Relaxed surfaces of Co3Sn4 (C2/m)

Miller indices refer to the conventional cell with roughly a = 12.3 Å, b = 4.0 Å, c = 5.2 Å, beta = 105.6°. A slab's termination, or an adsorbate's site, needn't be the most stable one. Unless it was free, the lattice is the bulk crystal's, which may come from another functional.

A (20-1) slab (6 Co and 8 Sn atoms, net moment 0.9 μB), relaxed in RPBE with the first 6 atoms held:
14
Lattice="4.0808 0 0 -2.0404 7.0297 0 0 0 21.9462" pbc="T T F"
Sn 2.04 0.591 10.085
Sn 2.04 5.252 10.258
Sn 0 2.991 11.688
Co 0 5.739 12.062
Co 2.04 1.553 12.445
Co 2.04 4.396 12.829
Sn 0 5.882 6.962
Co 2.04 1.341 7.705
Co 2.04 4.477 7.836
Sn 0 2.882 7.874
Co 0 0.072 8.226
Sn 0 0.08 13.2
Sn 0 4.959 14.734
Sn 2.04 2.55 14.806

A (20-1) slab (6 Co and 8 Sn atoms, net moment 1.1 μB), relaxed in RPBE with the first 7 atoms held:
14
Lattice="4.0808 0 0 -2.0404 7.0297 0 0 0 21.9462" pbc="T T F"
Sn 0 5.882 5.712
Co 2.04 1.341 6.455
Sn 0 2.882 6.624
Co 2.04 4.477 6.586
Co 0 0.072 6.976
Sn 2.04 0.591 8.835
Sn 2.04 5.252 9.008
Sn 0 3.028 10.715
Co 0 5.778 10.711
Co 2.04 1.463 11.228
Co 2.04 4.413 11.568
Sn 0 0.022 11.948
Sn 0 4.985 13.503
Sn 2.04 2.552 13.579

A (20-1) slab (6 Co and 8 Sn atoms, net moment 0.8 μB), relaxed in RPBE with the first 7 atoms held:
14
Lattice="4.0808 0 0 -2.0404 7.0297 0 0 0 21.9462" pbc="T T F"
Sn 2.04 2.55 5.89
Sn 0 4.959 5.962
Sn 0 0.08 7.496
Co 2.04 4.396 7.867
Co 2.04 1.553 8.251
Co 0 5.739 8.635
Sn 0 2.991 9.008
Sn 2.04 5.164 10.478
Sn 2.04 0.576 10.562
Co 0 0.058 12.449
Co 2.04 1.312 12.949
Sn 0 2.84 12.865
Co 2.04 4.416 12.895
Sn 0 5.855 13.692

A (20-1) slab with CO added as an adsorbate (1 C, 12 Co, 1 O and 16 Sn atoms, net moment 0.2 μB), relaxed in RPBE with the first 14 atoms held:
30
Lattice="2.0404 7.0297 0 -8.1615 0 0 0 0 21.9462" pbc="T T F"
Sn -6.121 2.55 5.89
Sn -2.04 2.55 5.89
Sn -4.081 4.959 5.962
Sn 0 4.959 5.962
Sn -4.081 0.08 7.496
Sn 0 0.08 7.496
Co -6.121 4.396 7.867
Co -2.04 4.396 7.867
Co -6.121 1.553 8.251
Co -2.04 1.553 8.251
Co -4.081 5.739 8.635
Co 0 5.739 8.635
Sn -4.081 2.991 9.008
Sn 0 2.991 9.008
Sn -6.101 5.205 10.408
Sn -2.092 0.552 10.542
Sn -2.07 5.152 10.473
Sn -6.073 0.642 10.637
Co -4.013 0.023 12.343
Sn 0.034 2.829 12.438
Co 1.963 6.958 12.415
Co -6.112 4.49 12.836
Co -1.993 1.305 12.933
Sn -4.138 2.718 12.855
Co -2.075 4.235 12.855
Co -6.216 1.354 13.228
Sn -3.987 5.833 13.509
Sn -0.1 5.768 13.648
C -6.42 1.654 14.936
O -6.562 1.845 16.079

A (20-1) slab with CO2H added as an adsorbate (1 C, 12 Co, 1 H, 2 O and 16 Sn atoms, net moment 1.5 μB), relaxed in RPBE with the first 14 atoms held:
32
Lattice="2.0404 7.0297 0 -8.1615 0 0 0 0 21.9462" pbc="T T F"
Sn -6.121 2.55 5.89
Sn -2.04 2.55 5.89
Sn -4.081 4.959 5.962
Sn 0 4.959 5.962
Sn -4.081 0.08 7.496
Sn 0 0.08 7.496
Co -6.121 4.396 7.867
Co -2.04 4.396 7.867
Co -6.121 1.553 8.251
Co -2.04 1.553 8.251
Co -4.081 5.739 8.635
Co 0 5.739 8.635
Sn -4.081 2.991 9.008
Sn 0 2.991 9.008
Sn -2.053 5.232 10.425
Sn -2.012 0.549 10.534
Sn -6.108 5.17 10.495
Sn -6.144 0.59 10.573
Sn -4.056 2.867 12.218
Sn -0.024 2.872 12.225
Co -4.107 0.125 12.41
Co 0.026 0.1 12.417
Co -2.033 4.381 12.795
Co -2.039 1.373 12.914
Co -6.121 1.362 13.101
Co -6.13 4.296 13.056
Sn -0.013 5.848 13.533
Sn -4.066 5.77 13.55
C -6.143 3.458 14.762
O -6.134 2.195 14.936
O -6.166 4.188 15.922
H -6.172 3.541 16.663

A (20-1) slab (12 Co and 16 Sn atoms, net moment 1.7 μB), relaxed in RPBE with the first 14 atoms held:
28
Lattice="2.0404 7.0297 0 -8.1615 0 0 0 0 21.9462" pbc="T T F"
Sn -6.121 2.55 5.89
Sn -2.04 2.55 5.89
Sn -4.081 4.959 5.962
Sn 0 4.959 5.962
Sn -4.081 0.08 7.496
Sn 0 0.08 7.496
Co -6.121 4.396 7.867
Co -2.04 4.396 7.867
Co -6.121 1.553 8.251
Co -2.04 1.553 8.251
Co -4.081 5.739 8.635
Co 0 5.739 8.635
Sn -4.081 2.991 9.008
Sn 0 2.991 9.008
Sn -6.121 5.163 10.474
Sn -2.04 5.155 10.484
Sn -6.115 0.573 10.563
Sn -2.047 0.573 10.563
Co -4.08 0.062 12.434
Co -0.001 0.039 12.47
Co -2.037 1.312 12.949
Sn -4.09 2.836 12.872
Sn 0.01 2.838 12.871
Co -6.121 4.444 12.897
Co -2.04 4.396 12.897
Co -6.125 1.3 12.951
Sn -4.057 5.852 13.706
Sn -0.023 5.855 13.702

A (20-1) slab with H added as an adsorbate (12 Co, 1 H and 16 Sn atoms, net moment 1.5 μB), relaxed in RPBE with the first 14 atoms held:
29
Lattice="2.0404 7.0297 0 -8.1615 0 0 0 0 21.9462" pbc="T T F"
Sn -6.121 2.55 5.89
Sn -2.04 2.55 5.89
Sn -4.081 4.959 5.962
Sn 0 4.959 5.962
Sn -4.081 0.08 7.496
Sn 0 0.08 7.496
Co -6.121 4.396 7.867
Co -2.04 4.396 7.867
Co -6.121 1.553 8.251
Co -2.04 1.553 8.251
Co -4.081 5.739 8.635
Co 0 5.739 8.635
Sn -4.081 2.991 9.008
Sn 0 2.991 9.008
Sn -6.133 5.231 10.408
Sn -6.08 0.549 10.546
Sn -2.026 5.147 10.49
Sn -2.077 0.596 10.575
Co -4.071 0.069 12.383
Sn -4.2 2.872 12.406
Sn 0.107 2.875 12.374
Co -0.024 0.056 12.479
Co -6.139 4.574 12.831
Co -2.031 4.227 12.918
Co -6.148 1.256 12.953
Co -2.03 1.462 12.981
Sn -3.987 5.8 13.67
Sn -0.097 5.876 13.651
H -1.998 2.929 13.916

A (20-1) slab with CH3 added as an adsorbate (1 C, 12 Co, 3 H and 16 Sn atoms, net moment 2.2 μB), relaxed in RPBE with the first 14 atoms held:
32
Lattice="2.0404 7.0297 0 -8.1615 0 0 0 0 21.9462" pbc="T T F"
Sn -6.121 2.55 5.89
Sn -2.04 2.55 5.89
Sn -4.081 4.959 5.962
Sn 0 4.959 5.962
Sn -4.081 0.08 7.496
Sn 0 0.08 7.496
Co -6.121 4.396 7.867
Co -2.04 4.396 7.867
Co -6.121 1.553 8.251
Co -2.04 1.553 8.251
Co -4.081 5.739 8.635
Co 0 5.739 8.635
Sn -4.081 2.991 9.008
Sn 0 2.991 9.008
Sn -6.119 5.176 10.452
Sn -2.042 5.163 10.479
Sn -6.105 0.569 10.567
Sn -2.056 0.576 10.561
Co -4.051 0.075 12.467
Co -0.023 0.023 12.555
Sn -4.106 2.88 12.773
Co -2.02 1.364 12.921
Sn 0.042 2.882 12.948
Co -2.02 4.4 12.889
Co -6.133 4.554 12.91
Co -6.118 1.295 12.95
Sn -4.011 5.855 13.737
Sn -0.065 5.927 13.943
C -0.089 5.981 16.156
H -0.094 4.954 16.542
H -0.991 6.51 16.486
H 0.807 6.509 16.506

A (20-1) slab with CH3 added as an adsorbate (1 C, 12 Co, 3 H and 16 Sn atoms, net moment 2.7 μB), relaxed in RPBE with the first 14 atoms held:
32
Lattice="2.0404 7.0297 0 -8.1615 0 0 0 0 21.9462" pbc="T T F"
Sn -4.081 5.882 5.712
Sn 0 5.882 5.712
Co -6.121 1.341 6.455
Co -2.04 1.341 6.455
Sn -4.081 2.882 6.624
Sn 0 2.882 6.624
Co -6.121 4.477 6.586
Co -2.04 4.477 6.586
Co -4.081 0.072 6.976
Co 0 0.072 6.976
Sn -6.121 0.591 8.835
Sn -2.04 0.591 8.835
Sn -6.121 5.252 9.008
Sn -2.04 5.252 9.008
Sn -0.004 3.007 10.547
Sn -4.076 3.074 10.735
Co -4.087 5.783 10.659
Co 0.009 5.794 10.731
Co -6.115 1.514 11.202
Co -2.044 1.473 11.226
Co -6.144 4.399 11.649
Co -2.013 4.401 11.629
Sn -8.133 0.039 11.875
Sn -4.107 0.014 11.854
Sn 0.005 4.718 13.346
Sn -4.089 5.001 13.465
Sn -6.061 2.459 13.612
Sn -2.109 2.511 13.589
H 0.017 6.937 15.055
C -0.009 5.857 15.243
H -0.924 5.592 15.786
H 0.876 5.558 15.816
